Relaxed structures: F-43m ZnS(100) on Pm-3m CsPbBr3(100)

10 cells of ZnS(100) on 4 of CsPbBr3(100), with [02-1] along [010]; the film is strained by −2.1% and −2.1% in the plane and +2.5% along its normal. The learned potential PET-MAD placed the film on the substrate, for up to three pairs of terminations. DFT then relaxed up to 6 Å on each side of the interface, with the rest of the substrate held and the rest of the film rigid, and the same atoms of each slab alone.

The interface (48 Br, 16 Cs, 16 Pb, 70 S and 70 Zn atoms), relaxed in r2SCAN+rVV10:
220
Lattice="11.7609 0 0 0 11.7609 0 0 0 53.76" pbc="T T F"
Br 2.912 2.928 6.782
Br 8.793 2.928 6.782
Br 2.912 8.808 6.782
Br 8.793 8.808 6.782
Cs 5.874 5.877 7.433
Cs 11.755 5.877 7.433
Cs 5.874 11.757 7.433
Cs 11.755 11.757 7.433
Pb 2.93 2.939 9.678
Pb 8.81 2.939 9.678
Pb 2.93 8.819 9.678
Pb 8.81 8.819 9.678
Br 5.871 2.929 9.876
Br 11.752 2.929 9.876
Br 2.921 5.877 9.872
Br 8.802 5.877 9.872
Br 5.871 8.809 9.876
Br 11.752 8.809 9.876
Br 2.921 11.758 9.872
Br 8.802 11.758 9.872
Cs 0 0 12.752
Cs 5.88 0 12.752
Br 2.94 2.94 12.752
Br 8.821 2.94 12.752
Cs 0 5.88 12.752
Cs 5.88 5.88 12.752
Br 2.94 8.821 12.752
Br 8.821 8.821 12.752
Br 2.94 0 15.692
Br 8.821 0 15.692
Br 0 2.94 15.692
Pb 2.94 2.94 15.692
Br 5.88 2.94 15.692
Pb 8.821 2.94 15.692
Br 2.94 5.88 15.692
Br 8.821 5.88 15.692
Br 0 8.821 15.692
Pb 2.94 8.821 15.692
Br 5.88 8.821 15.692
Pb 8.821 8.821 15.692
Cs 0 0 18.632
Cs 5.88 0 18.632
Br 2.94 2.94 18.632
Br 8.821 2.94 18.632
Cs 0 5.88 18.632
Cs 5.88 5.88 18.632
Br 2.94 8.821 18.632
Br 8.821 8.821 18.632
Br 2.94 0 21.572
Br 8.821 0 21.572
Br 0 2.94 21.572
Pb 2.94 2.94 21.572
Br 5.88 2.94 21.572
Pb 8.821 2.94 21.572
Br 2.94 5.88 21.572
Br 8.821 5.88 21.572
Br 0 8.821 21.572
Pb 2.94 8.821 21.572
Br 5.88 8.821 21.572
Pb 8.821 8.821 21.572
Cs 5.883 0.001 23.93
Cs 11.755 11.759 23.979
Cs 0.009 5.886 24.117
Cs 5.891 5.921 24.251
Br 8.685 2.649 24.517
Br 2.631 3.108 24.521
Br 9.095 8.634 24.523
Br 3.036 9.128 24.519
Br 5.344 1.983 26.979
Br 6.363 9.736 26.969
Br 9.942 11.578 27.14
Br 1.742 0.179 27.15
Br 11.112 3.973 27.315
Br 7.826 5.346 27.323
Br 3.851 6.417 27.311
Br 0.578 7.808 27.311
Pb 8.228 2.28 27.437
Pb 3.472 9.489 27.445
Pb 1.894 3.234 28.268
Pb 9.789 8.526 28.26
Zn 11.718 -0.001 28.89
Zn 9.366 4.846 29.147
Zn 2.317 6.915 29.139
Zn 4.904 2.183 29.403
Zn 6.781 9.569 29.402
S 4.031 0.31 30.135
S 5.288 4.225 30.106
S 6.387 7.531 30.11
S 7.645 11.446 30.133
S 0.571 1.772 30.176
S 8.769 2.948 30.197
S 2.909 8.81 30.197
S 11.104 9.987 30.176
S 1.669 5.119 30.269
S 10.011 6.645 30.27
Zn 2.368 1.078 31.541
Zn 9.307 10.68 31.541
Zn 10.548 2.387 31.552
Zn 6.963 3.577 31.552
Zn 3.575 4.631 31.579
Zn 11.72 5.88 31.64
Zn 8.103 7.127 31.58
Zn 4.713 8.181 31.555
Zn 1.128 9.371 31.55
Zn 5.838 11.758 31.582
S 9.973 0.625 32.942
S 6.426 1.784 32.942
S 2.896 2.877 32.929
S 7.606 5.318 32.943
S 4.071 6.439 32.944
S 8.781 8.881 32.93
S 5.251 9.974 32.944
S 1.702 11.132 32.942
S 11.122 4.112 32.97
S 0.555 7.647 32.971
Zn 8.186 1.18 34.312
Zn 4.665 2.347 34.321
Zn 1.155 3.517 34.315
Zn 9.347 4.708 34.327
Zn 5.839 5.879 34.321
Zn 2.33 7.05 34.327
Zn 10.523 8.241 34.315
Zn 7.011 9.411 34.322
Zn 3.489 10.579 34.312
Zn 11.718 11.759 34.32
S 4.074 0.587 35.696
S 0.546 1.763 35.696
S 8.778 2.939 35.696
S 5.25 4.115 35.696
S 1.722 5.291 35.696
S 9.955 6.467 35.696
S 6.426 7.643 35.696
S 2.898 8.819 35.696
S 11.131 9.995 35.696
S 7.602 11.171 35.696
Zn 2.31 1.175 37.072
Zn 10.543 2.351 37.072
Zn 7.014 3.527 37.072
Zn 3.486 4.703 37.072
Zn 11.719 5.879 37.072
Zn 8.19 7.055 37.072
Zn 4.662 8.231 37.072
Zn 1.134 9.407 37.072
Zn 9.367 10.583 37.072
Zn 5.838 11.759 37.072
S 9.955 0.587 38.449
S 6.426 1.763 38.449
S 2.898 2.939 38.449
S 11.131 4.115 38.449
S 7.602 5.291 38.449
S 4.074 6.467 38.449
S 0.546 7.643 38.449
S 8.778 8.819 38.449
S 5.25 9.995 38.449
S 1.722 11.171 38.449
Zn 8.19 1.175 39.825
Zn 4.662 2.351 39.825
Zn 1.134 3.527 39.825
Zn 9.367 4.703 39.825
Zn 5.838 5.879 39.825
Zn 2.31 7.055 39.825
Zn 10.543 8.231 39.825
Zn 7.014 9.407 39.825
Zn 3.486 10.583 39.825
Zn 11.719 11.759 39.825
S 4.074 0.587 41.201
S 0.546 1.763 41.201
S 8.778 2.939 41.201
S 5.25 4.115 41.201
S 1.722 5.291 41.201
S 9.955 6.467 41.201
S 6.426 7.643 41.201
S 2.898 8.819 41.201
S 11.131 9.995 41.201
S 7.602 11.171 41.201
Zn 5.839 -0.001 42.556
Zn 2.311 1.175 42.577
Zn 10.543 2.351 42.556
Zn 7.015 3.527 42.577
Zn 3.486 4.703 42.556
Zn 11.72 5.879 42.577
Zn 8.191 7.056 42.556
Zn 4.663 8.232 42.577
Zn 1.134 9.408 42.556
Zn 9.367 10.584 42.577
S 9.959 0.603 43.948
S 6.42 1.75 43.947
S 2.902 2.955 43.948
S 11.124 4.102 43.947
S 7.607 5.307 43.948
S 4.068 6.454 43.947
S 0.55 7.659 43.948
S 8.772 8.806 43.947
S 5.255 10.011 43.948
S 1.715 11.158 43.947
Zn 11.719 0.001 45.332
Zn 8.189 1.175 45.331
Zn 4.662 2.353 45.332
Zn 1.133 3.527 45.331
Zn 9.367 4.705 45.332
Zn 5.837 5.879 45.331
Zn 2.31 7.057 45.332
Zn 10.541 8.232 45.331
Zn 7.014 9.409 45.332
Zn 3.485 10.584 45.331
S 3.845 0.663 46.752
S 0.771 1.69 46.758
S 8.549 3.016 46.752
S 5.476 4.042 46.758
S 1.493 5.368 46.752
S 10.18 6.394 46.758
S 6.197 7.72 46.752
S 3.123 8.746 46.758
S 10.901 10.072 46.752
S 7.828 11.098 46.758
Zn 5.835 0 46.98
Zn 10.539 2.352 46.98
Zn 3.483 4.705 46.98
Zn 8.187 7.057 46.98
Zn 1.131 9.409 46.98

The strained slab of F-43m ZnS(100) alone (70 S and 70 Zn atoms), relaxed in r2SCAN+rVV10:
140
Lattice="11.7609 0 0 0 11.7609 0 0 0 30.24" pbc="T T F"
Zn 11.716 0.001 6.588
Zn 4.66 2.353 6.586
Zn 9.364 4.706 6.588
Zn 2.308 7.059 6.588
Zn 7.012 9.41 6.587
S 3.997 0.363 6.814
S 0.621 1.991 6.812
S 8.702 2.714 6.814
S 5.326 4.344 6.81
S 1.646 5.067 6.815
S 10.03 6.696 6.811
S 6.349 7.418 6.814
S 2.974 9.05 6.812
S 11.053 9.77 6.814
S 7.678 11.401 6.811
Zn 2.308 1.175 8.234
Zn 10.541 2.35 8.233
Zn 7.012 3.527 8.233
Zn 3.485 4.702 8.233
Zn 11.716 5.879 8.234
Zn 8.189 7.055 8.233
Zn 4.66 8.231 8.234
Zn 1.132 9.407 8.233
Zn 9.364 10.583 8.233
Zn 5.837 11.759 8.233
S 9.967 0.581 9.621
S 6.41 1.767 9.621
S 2.912 2.934 9.622
S 11.114 4.12 9.621
S 7.615 5.286 9.621
S 4.058 6.471 9.621
S 0.559 7.638 9.621
S 8.762 8.824 9.622
S 5.264 9.991 9.622
S 1.706 11.176 9.622
Zn 8.19 1.175 10.985
Zn 4.662 2.351 11.006
Zn 1.133 3.527 10.985
Zn 9.366 4.703 11.006
Zn 5.838 5.879 10.985
Zn 2.309 7.055 11.006
Zn 10.542 8.231 10.985
Zn 7.014 9.407 11.006
Zn 3.486 10.584 10.985
Zn 11.718 11.76 11.006
S 4.072 0.587 12.369
S 0.543 1.763 12.369
S 8.776 2.939 12.369
S 5.248 4.115 12.369
S 1.719 5.291 12.369
S 9.952 6.467 12.369
S 6.424 7.644 12.369
S 2.895 8.82 12.369
S 11.128 9.996 12.369
S 7.6 11.172 12.369
Zn 5.836 -0.001 13.746
Zn 2.307 1.175 13.746
Zn 10.54 2.351 13.746
Zn 7.012 3.527 13.746
Zn 3.483 4.703 13.746
Zn 11.716 5.879 13.746
Zn 8.188 7.056 13.746
Zn 4.66 8.232 13.746
Zn 1.131 9.408 13.746
Zn 9.364 10.584 13.746
S 9.952 0.587 15.122
S 6.424 1.763 15.122
S 2.895 2.939 15.122
S 11.128 4.115 15.122
S 7.6 5.291 15.122
S 4.072 6.467 15.122
S 0.543 7.644 15.122
S 8.776 8.82 15.122
S 5.248 9.996 15.122
S 1.719 11.172 15.122
Zn 11.716 -0.001 16.498
Zn 8.188 1.175 16.498
Zn 4.66 2.351 16.498
Zn 1.131 3.527 16.498
Zn 9.364 4.703 16.498
Zn 5.836 5.879 16.498
Zn 2.307 7.056 16.498
Zn 10.54 8.232 16.498
Zn 7.012 9.408 16.498
Zn 3.483 10.584 16.498
S 4.072 0.587 17.875
S 0.543 1.763 17.875
S 8.776 2.939 17.875
S 5.248 4.115 17.875
S 1.719 5.291 17.875
S 9.952 6.467 17.875
S 6.424 7.644 17.875
S 2.895 8.82 17.875
S 11.128 9.996 17.875
S 7.6 11.172 17.875
Zn 5.836 -0.001 19.23
Zn 2.308 1.175 19.25
Zn 10.54 2.352 19.23
Zn 7.013 3.528 19.25
Zn 3.484 4.704 19.23
Zn 11.717 5.88 19.25
Zn 8.188 7.056 19.23
Zn 4.66 8.232 19.25
Zn 1.132 9.408 19.23
Zn 9.365 10.584 19.25
S 9.956 0.603 20.621
S 6.417 1.75 20.621
S 2.9 2.955 20.621
S 11.122 4.102 20.621
S 7.604 5.308 20.621
S 4.065 6.454 20.621
S 0.548 7.66 20.621
S 8.769 8.806 20.621
S 5.252 10.012 20.621
S 1.713 11.159 20.621
Zn 11.716 0.001 22.005
Zn 8.187 1.175 22.004
Zn 4.66 2.353 22.005
Zn 1.13 3.528 22.004
Zn 9.364 4.705 22.005
Zn 5.834 5.88 22.004
Zn 2.308 7.058 22.005
Zn 10.539 8.232 22.004
Zn 7.012 9.41 22.005
Zn 3.482 10.584 22.004
S 3.842 0.664 23.426
S 0.768 1.69 23.431
S 8.546 3.016 23.426
S 5.473 4.042 23.431
S 1.49 5.368 23.426
S 10.177 6.394 23.431
S 6.194 7.72 23.426
S 3.121 8.746 23.431
S 10.899 10.073 23.426
S 7.825 11.099 23.431
Zn 5.832 0.001 23.654
Zn 10.537 2.353 23.654
Zn 3.48 4.705 23.654
Zn 8.185 7.057 23.654
Zn 1.128 9.409 23.654

The interface (48 Br, 16 Cs, 16 Pb, 70 S and 70 Zn atoms), relaxed in r2SCAN+rVV10:
220
Lattice="11.7609 0 0 0 11.7609 0 0 0 53.76" pbc="T T F"
Pb 2.93 2.936 6.717
Pb 8.811 2.936 6.717
Pb 2.93 8.816 6.717
Pb 8.811 8.816 6.717
Br 5.873 2.933 7.083
Br 11.753 2.933 7.083
Br 2.932 5.874 7.084
Br 8.812 5.874 7.084
Br 5.873 8.814 7.083
Br 11.753 8.814 7.083
Br 2.932 11.754 7.084
Br 8.812 11.754 7.084
Br 2.932 2.935 9.546
Br 8.812 2.935 9.546
Br 2.932 8.816 9.546
Br 8.812 8.816 9.546
Cs 5.879 5.877 9.565
Cs 11.76 5.877 9.565
Cs 5.879 11.757 9.565
Cs 11.76 11.757 9.565
Br 2.94 0 12.543
Br 8.821 0 12.543
Br 0 2.94 12.543
Pb 2.94 2.94 12.543
Br 5.88 2.94 12.543
Pb 8.821 2.94 12.543
Br 2.94 5.88 12.543
Br 8.821 5.88 12.543
Br 0 8.821 12.543
Pb 2.94 8.821 12.543
Br 5.88 8.821 12.543
Pb 8.821 8.821 12.543
Cs 0 0 15.483
Cs 5.88 0 15.483
Br 2.94 2.94 15.483
Br 8.821 2.94 15.483
Cs 0 5.88 15.483
Cs 5.88 5.88 15.483
Br 2.94 8.821 15.483
Br 8.821 8.821 15.483
Br 2.94 0 18.423
Br 8.821 0 18.423
Br 0 2.94 18.423
Pb 2.94 2.94 18.423
Br 5.88 2.94 18.423
Pb 8.821 2.94 18.423
Br 2.94 5.88 18.423
Br 8.821 5.88 18.423
Br 0 8.821 18.423
Pb 2.94 8.821 18.423
Br 5.88 8.821 18.423
Pb 8.821 8.821 18.423
Cs 0 0 21.363
Cs 5.88 0 21.363
Br 2.94 2.94 21.363
Br 8.821 2.94 21.363
Cs 0 5.88 21.363
Cs 5.88 5.88 21.363
Br 2.94 8.821 21.363
Br 8.821 8.821 21.363
Br 2.481 0.023 23.942
Br 8.328 5.978 23.904
Br 5.907 2.436 24.023
Br 0.227 8.392 24.106
Pb 2.937 2.926 24.306
Pb 9.089 8.832 24.293
Pb 3.178 8.921 24.253
Pb 8.797 3.118 24.385
Br 0.035 3.721 24.38
Br 6.116 9.585 24.356
Br 9.455 0.079 24.463
Br 3.699 5.923 24.486
Cs 6.23 7.024 26.958
Cs 0.062 10.979 27.138
Cs 5.985 0.539 27.233
Br 2.669 2.047 27.18
Br 7.775 3.785 27.245
Br 9.772 7.709 27.199
Br 3.234 9.336 27.189
Cs 1.349 5.81 27.381
Zn 6.798 4.286 29.499
Zn 10.56 7.083 29.508
Zn 1.909 2.126 29.58
Zn 3.85 9.238 29.682
S 10.441 4.982 30.133
S 1.071 0.235 30.242
S 9.424 1.783 30.188
S 5.753 2.515 30.233
S 7.041 6.351 30.208
S 3.374 7.204 30.209
S 11.722 8.817 30.195
S 8.05 9.546 30.195
Zn 8.764 11.537 30.192
S 2.348 4.129 30.27
S 4.676 11.146 30.253
Zn 11.15 1.036 31.629
Zn 7.563 2.153 31.646
Zn 4.074 3.341 31.623
Zn 0.474 4.562 31.574
Zn 8.767 5.651 31.625
Zn 5.21 6.782 31.59
Zn 1.639 7.993 31.594
Zn 9.936 9.181 31.648
Zn 6.341 10.321 31.649
Zn 2.861 11.564 31.674
S 6.994 0.35 33.002
S 3.451 1.576 33.02
S 11.702 2.785 33.002
S 8.156 3.908 33.02
S 4.639 5.073 33.032
S 1.072 6.274 33.018
S 9.328 7.428 33.015
S 5.767 8.563 33.003
S 2.268 9.764 32.995
S 10.497 10.995 32.988
Zn 5.216 0.967 34.379
Zn 1.683 2.152 34.385
Zn 9.929 3.316 34.383
Zn 6.395 4.496 34.396
Zn 2.851 5.674 34.372
Zn 11.087 6.85 34.396
Zn 7.549 8.025 34.378
Zn 4.024 9.197 34.385
Zn 0.51 10.374 34.373
Zn 8.748 11.55 34.397
S 1.095 0.38 35.76
S 9.327 1.556 35.76
S 5.799 2.732 35.76
S 2.271 3.908 35.76
S 10.504 5.084 35.76
S 6.975 6.26 35.76
S 3.447 7.436 35.76
S 11.68 8.612 35.76
S 8.151 9.788 35.76
S 4.623 10.964 35.76
Zn 11.092 0.968 37.136
Zn 7.563 2.144 37.136
Zn 4.035 3.32 37.136
Zn 0.507 4.496 37.136
Zn 8.739 5.672 37.136
Zn 5.211 6.848 37.136
Zn 1.683 8.024 37.136
Zn 9.915 9.2 37.136
Zn 6.387 10.377 37.136
Zn 2.859 11.553 37.136
S 6.975 0.38 38.512
S 3.447 1.556 38.512
S 11.68 2.732 38.512
S 8.151 3.908 38.512
S 4.623 5.084 38.512
S 1.095 6.26 38.512
S 9.327 7.436 38.512
S 5.799 8.612 38.512
S 2.271 9.788 38.512
S 10.504 10.964 38.512
Zn 5.211 0.968 39.889
Zn 1.683 2.144 39.889
Zn 9.915 3.32 39.889
Zn 6.387 4.496 39.889
Zn 2.859 5.672 39.889
Zn 11.092 6.848 39.889
Zn 7.563 8.024 39.889
Zn 4.035 9.2 39.889
Zn 0.507 10.377 39.889
Zn 8.739 11.553 39.889
S 1.095 0.38 41.265
S 9.327 1.556 41.265
S 5.799 2.732 41.265
S 2.271 3.908 41.265
S 10.504 5.084 41.265
S 6.975 6.26 41.265
S 3.447 7.436 41.265
S 11.68 8.612 41.265
S 8.151 9.788 41.265
S 4.623 10.964 41.265
Zn 11.092 0.968 42.64
Zn 7.564 2.144 42.62
Zn 4.036 3.32 42.64
Zn 0.507 4.497 42.62
Zn 8.74 5.673 42.64
Zn 5.212 6.849 42.62
Zn 1.684 8.025 42.64
Zn 9.916 9.201 42.62
Zn 6.388 10.377 42.64
Zn 2.859 11.553 42.62
S 6.979 0.396 44.012
S 3.441 1.543 44.011
S 11.684 2.748 44.012
S 8.145 3.895 44.011
S 4.627 5.1 44.012
S 1.088 6.247 44.011
S 9.332 7.452 44.012
S 5.793 8.599 44.011
S 2.275 9.805 44.012
S 10.497 10.951 44.011
Zn 5.21 0.968 45.395
Zn 1.683 2.146 45.396
Zn 9.914 3.32 45.395
Zn 6.387 4.498 45.396
Zn 2.858 5.672 45.395
Zn 11.092 6.85 45.396
Zn 7.562 8.025 45.395
Zn 4.035 9.202 45.396
Zn 0.505 10.377 45.395
Zn 8.739 11.555 45.396
S 0.865 0.457 46.816
S 9.553 1.483 46.822
S 5.57 2.809 46.816
S 2.496 3.835 46.822
S 10.274 5.161 46.816
S 7.2 6.187 46.822
S 3.218 7.513 46.816
S 0.144 8.539 46.822
S 7.922 9.865 46.816
S 4.848 10.891 46.822
Zn 7.56 2.146 47.044
Zn 0.503 4.498 47.044
Zn 5.208 6.85 47.044
Zn 9.912 9.202 47.044
Zn 2.856 11.554 47.044

The interface (48 Br, 16 Cs, 16 Pb, 70 S and 70 Zn atoms), relaxed in r2SCAN+rVV10:
220
Lattice="11.7609 0 0 0 11.7609 0 0 0 56" pbc="T T F"
Pb 2.93 2.936 6.863
Pb 8.811 2.936 6.863
Pb 2.93 8.816 6.863
Pb 8.811 8.816 6.863
Br 5.873 2.933 7.229
Br 11.753 2.933 7.229
Br 2.932 5.874 7.229
Br 8.812 5.874 7.229
Br 5.873 8.814 7.229
Br 11.753 8.814 7.229
Br 2.932 11.754 7.229
Br 8.812 11.754 7.229
Br 2.932 2.935 9.692
Br 8.812 2.935 9.692
Cs 5.879 5.877 9.711
Cs 11.76 5.877 9.711
Br 2.932 8.816 9.692
Br 8.812 8.816 9.692
Cs 5.879 11.757 9.711
Cs 11.76 11.757 9.711
Br 2.94 0 12.688
Br 8.821 0 12.688
Br 0 2.94 12.688
Pb 2.94 2.94 12.688
Br 5.88 2.94 12.688
Pb 8.821 2.94 12.688
Br 2.94 5.88 12.688
Br 8.821 5.88 12.688
Br 0 8.821 12.688
Pb 2.94 8.821 12.688
Br 5.88 8.821 12.688
Pb 8.821 8.821 12.688
Cs 0 0 15.629
Cs 5.88 0 15.629
Br 2.94 2.94 15.629
Br 8.821 2.94 15.629
Cs 0 5.88 15.629
Cs 5.88 5.88 15.629
Br 2.94 8.821 15.629
Br 8.821 8.821 15.629
Br 2.94 0 18.569
Br 8.821 0 18.569
Br 0 2.94 18.569
Pb 2.94 2.94 18.569
Br 5.88 2.94 18.569
Pb 8.821 2.94 18.569
Br 2.94 5.88 18.569
Br 8.821 5.88 18.569
Br 0 8.821 18.569
Pb 2.94 8.821 18.569
Br 5.88 8.821 18.569
Pb 8.821 8.821 18.569
Cs 0 0 21.509
Cs 5.88 0 21.509
Br 2.94 2.94 21.509
Br 8.821 2.94 21.509
Cs 0 5.88 21.509
Cs 5.88 5.88 21.509
Br 2.94 8.821 21.509
Br 8.821 8.821 21.509
Br 5.88 8.684 23.84
Br 2.87 11.756 23.848
Br 5.875 3.06 23.89
Br 2.786 5.896 24.014
Br 0.001 8.68 23.966
Br 9.056 0.089 24.052
Br 11.729 3.034 24.203
Br 9.014 5.81 24.197
Pb 2.912 8.81 24.434
Pb 3.036 2.992 24.462
Pb 8.848 8.681 24.481
Cs 5.964 0.004 25.437
Pb 9.178 2.819 25.557
Cs 5.85 5.848 25.994
Cs 0.099 11.6 26.06
Cs 0.063 5.942 26.742
S 10.54 2.653 27.931
S 3.322 4.667 27.925
S 8.291 7.007 27.933
Br 6.915 3.281 27.976
Br 4.64 8.304 27.983
S 1.012 9.021 27.957
Br 9.26 10.577 28.035
Br 2.351 1.19 28.089
S 5.743 11.667 28.385
Zn 0.387 1.785 29.429
Zn 4.944 4.085 29.416
Zn 6.605 7.599 29.373
Zn 2.675 8.823 29.437
Zn 11.238 9.823 29.401
Zn 8.858 2.846 29.478
Zn 4.141 0.477 29.736
Zn 2.165 5.069 29.748
Zn 7.422 11.158 29.675
Zn 9.427 6.618 29.76
S 5.792 5.832 30.765
S 11.643 11.709 30.772
S 8.188 1.18 30.926
S 1.028 3.469 30.9
S 9.292 4.651 30.894
S 2.282 7.009 30.906
S 10.516 8.212 30.939
S 6.983 9.285 30.945
S 3.353 10.458 30.946
S 4.58 2.376 30.956
Zn 7.475 5.228 32.246
Zn 4.09 6.425 32.245
Zn 9.941 0.526 32.253
Zn 6.38 1.739 32.27
Zn 2.807 2.884 32.325
Zn 11.044 4.089 32.303
Zn 0.516 7.564 32.296
Zn 8.735 8.774 32.335
Zn 5.179 9.909 32.259
Zn 1.598 11.13 32.252
S 3.428 4.676 33.647
S 5.776 11.706 33.626
S 2.23 1.104 33.655
S 10.489 2.298 33.65
S 6.953 3.488 33.664
S 11.658 5.827 33.667
S 8.123 6.974 33.651
S 4.605 8.166 33.665
S 1.062 9.357 33.654
S 9.319 10.556 33.661
Zn 4.012 0.535 35.029
Zn 0.484 1.711 35.029
Zn 8.716 2.887 35.029
Zn 5.188 4.063 35.029
Zn 1.66 5.239 35.029
Zn 9.893 6.415 35.029
Zn 6.364 7.591 35.029
Zn 2.836 8.767 35.029
Zn 11.069 9.943 35.029
Zn 7.54 11.119 35.029
S 8.128 1.123 36.406
S 4.6 2.299 36.406
S 1.072 3.475 36.406
S 9.305 4.651 36.406
S 5.776 5.827 36.406
S 2.248 7.003 36.406
S 10.481 8.179 36.406
S 6.952 9.355 36.406
S 3.424 10.531 36.406
S 11.657 11.707 36.406
Zn 9.893 0.535 37.782
Zn 6.364 1.711 37.782
Zn 2.836 2.887 37.782
Zn 11.069 4.063 37.782
Zn 7.54 5.239 37.782
Zn 4.012 6.415 37.782
Zn 0.484 7.591 37.782
Zn 8.716 8.767 37.782
Zn 5.188 9.943 37.782
Zn 1.66 11.119 37.782
S 2.248 1.123 39.158
S 10.481 2.299 39.158
S 6.952 3.475 39.158
S 3.424 4.651 39.158
S 11.657 5.827 39.158
S 8.128 7.003 39.158
S 4.6 8.179 39.158
S 1.072 9.355 39.158
S 9.305 10.531 39.158
S 5.776 11.707 39.158
Zn 4.012 0.535 40.535
Zn 0.484 1.711 40.535
Zn 8.716 2.887 40.535
Zn 5.188 4.063 40.535
Zn 1.66 5.239 40.535
Zn 9.893 6.415 40.535
Zn 6.364 7.591 40.535
Zn 2.836 8.767 40.535
Zn 11.069 9.943 40.535
Zn 7.54 11.119 40.535
S 8.128 1.123 41.895
S 4.599 2.3 41.921
S 1.071 3.475 41.895
S 9.303 4.652 41.921
S 5.776 5.827 41.895
S 2.247 7.004 41.921
S 10.48 8.18 41.895
S 6.951 9.356 41.921
S 3.424 10.532 41.895
S 11.655 11.708 41.921
Zn 9.87 0.543 43.283
Zn 6.386 1.704 43.283
Zn 2.813 2.895 43.283
Zn 11.09 4.056 43.283
Zn 7.518 5.247 43.283
Zn 4.034 6.408 43.283
Zn 0.461 7.6 43.283
Zn 8.738 8.76 43.283
Zn 5.165 9.952 43.283
Zn 1.681 11.113 43.283
S 2.248 1.123 44.667
S 10.481 2.3 44.669
S 6.952 3.475 44.667
S 3.425 4.653 44.669
S 11.657 5.827 44.667
S 8.129 7.005 44.669
S 4.6 8.179 44.667
S 1.072 9.357 44.669
S 9.304 10.532 44.667
S 5.777 11.709 44.669
Zn 4.149 0.942 45.978
Zn 0.35 1.303 45.974
Zn 8.853 3.294 45.978
Zn 5.054 3.655 45.974
Zn 1.797 5.646 45.978
Zn 9.759 6.007 45.974
Zn 6.501 7.998 45.978
Zn 2.702 8.359 45.974
Zn 11.206 10.35 45.978
Zn 7.407 10.711 45.974
S 4.59 2.304 47.599
S 9.294 4.656 47.599
S 2.237 7.008 47.599
S 6.942 9.361 47.599
S 11.646 11.713 47.599

The strained slab of F-43m ZnS(100) alone (70 S and 70 Zn atoms), relaxed in r2SCAN+rVV10:
140
Lattice="11.7609 0 0 0 11.7609 0 0 0 33.6" pbc="T T F"
S 10.459 2.33 6.963
S 3.403 4.682 6.963
S 8.107 7.034 6.963
S 1.051 9.386 6.963
S 5.755 11.739 6.963
Zn 4.408 0.426 8.6
Zn 0.045 1.881 8.601
Zn 9.112 2.778 8.601
Zn 4.75 4.233 8.6
Zn 2.056 5.13 8.6
Zn 9.454 6.585 8.601
Zn 6.76 7.483 8.601
Zn 2.398 8.937 8.6
Zn 11.465 9.835 8.601
Zn 7.102 11.29 8.6
S 8.108 1.153 9.914
S 4.58 2.329 9.913
S 1.052 3.505 9.914
S 9.284 4.681 9.914
S 5.756 5.857 9.914
S 2.228 7.033 9.913
S 10.46 8.209 9.914
S 6.932 9.386 9.913
S 3.404 10.561 9.914
S 11.636 11.738 9.913
Zn 9.865 0.543 11.3
Zn 6.351 1.763 11.3
Zn 2.808 2.895 11.3
Zn 11.055 4.115 11.3
Zn 7.513 5.247 11.3
Zn 3.999 6.467 11.3
Zn 0.456 7.599 11.3
Zn 8.703 8.819 11.3
Zn 5.16 9.951 11.3
Zn 1.647 11.171 11.3
S 2.228 1.153 12.684
S 10.46 2.329 12.664
S 6.932 3.505 12.684
S 3.404 4.681 12.664
S 11.636 5.857 12.684
S 8.108 7.033 12.664
S 4.58 8.209 12.684
S 1.052 9.385 12.664
S 9.284 10.561 12.684
S 5.756 11.737 12.664
Zn 3.992 0.564 14.048
Zn 0.464 1.74 14.048
Zn 8.696 2.916 14.048
Zn 5.168 4.093 14.048
Zn 1.64 5.269 14.048
Zn 9.872 6.445 14.048
Zn 6.344 7.621 14.048
Zn 2.816 8.797 14.048
Zn 11.048 9.973 14.048
Zn 7.52 11.149 14.048
S 8.108 1.152 15.424
S 4.58 2.328 15.424
S 1.052 3.505 15.424
S 9.284 4.681 15.424
S 5.756 5.857 15.424
S 2.228 7.033 15.424
S 10.46 8.209 15.424
S 6.932 9.385 15.424
S 3.404 10.561 15.424
S 11.636 11.737 15.424
Zn 9.872 0.564 16.8
Zn 6.344 1.74 16.8
Zn 2.816 2.916 16.8
Zn 11.048 4.093 16.8
Zn 7.52 5.269 16.8
Zn 3.992 6.445 16.8
Zn 0.464 7.621 16.8
Zn 8.696 8.797 16.8
Zn 5.168 9.973 16.8
Zn 1.64 11.149 16.8
S 2.228 1.152 18.177
S 10.46 2.328 18.177
S 6.932 3.505 18.177
S 3.404 4.681 18.177
S 11.636 5.857 18.177
S 8.108 7.033 18.177
S 4.58 8.209 18.177
S 1.052 9.385 18.177
S 9.284 10.561 18.177
S 5.756 11.737 18.177
Zn 3.992 0.564 19.553
Zn 0.464 1.74 19.553
Zn 8.696 2.916 19.553
Zn 5.168 4.093 19.553
Zn 1.64 5.269 19.553
Zn 9.872 6.445 19.553
Zn 6.344 7.621 19.553
Zn 2.816 8.797 19.553
Zn 11.048 9.973 19.553
Zn 7.52 11.149 19.553
S 8.108 1.153 20.913
S 4.579 2.329 20.94
S 1.051 3.505 20.913
S 9.283 4.681 20.94
S 5.756 5.857 20.913
S 2.227 7.034 20.94
S 10.46 8.209 20.913
S 6.931 9.386 20.94
S 3.404 10.562 20.913
S 11.635 11.738 20.94
Zn 9.85 0.573 22.302
Zn 6.366 1.734 22.301
Zn 2.793 2.925 22.302
Zn 11.07 4.086 22.301
Zn 7.497 5.277 22.302
Zn 4.013 6.438 22.301
Zn 0.441 7.629 22.302
Zn 8.718 8.79 22.301
Zn 5.145 9.982 22.302
Zn 1.661 11.142 22.301
S 2.228 1.153 23.686
S 10.461 2.33 23.687
S 6.932 3.505 23.686
S 3.404 4.682 23.687
S 11.636 5.857 23.686
S 8.109 7.035 23.687
S 4.58 8.209 23.686
S 1.052 9.387 23.687
S 9.284 10.561 23.686
S 5.757 11.739 23.687
Zn 4.129 0.971 24.997
Zn 0.33 1.333 24.992
Zn 8.833 3.324 24.997
Zn 5.034 3.685 24.992
Zn 1.777 5.676 24.997
Zn 9.739 6.037 24.992
Zn 6.481 8.028 24.997
Zn 2.682 8.389 24.992
Zn 11.185 10.38 24.997
Zn 7.386 10.741 24.992
S 4.569 2.334 26.617
S 9.274 4.686 26.617
S 2.217 7.038 26.617
S 6.921 9.39 26.617
S 11.626 11.742 26.617
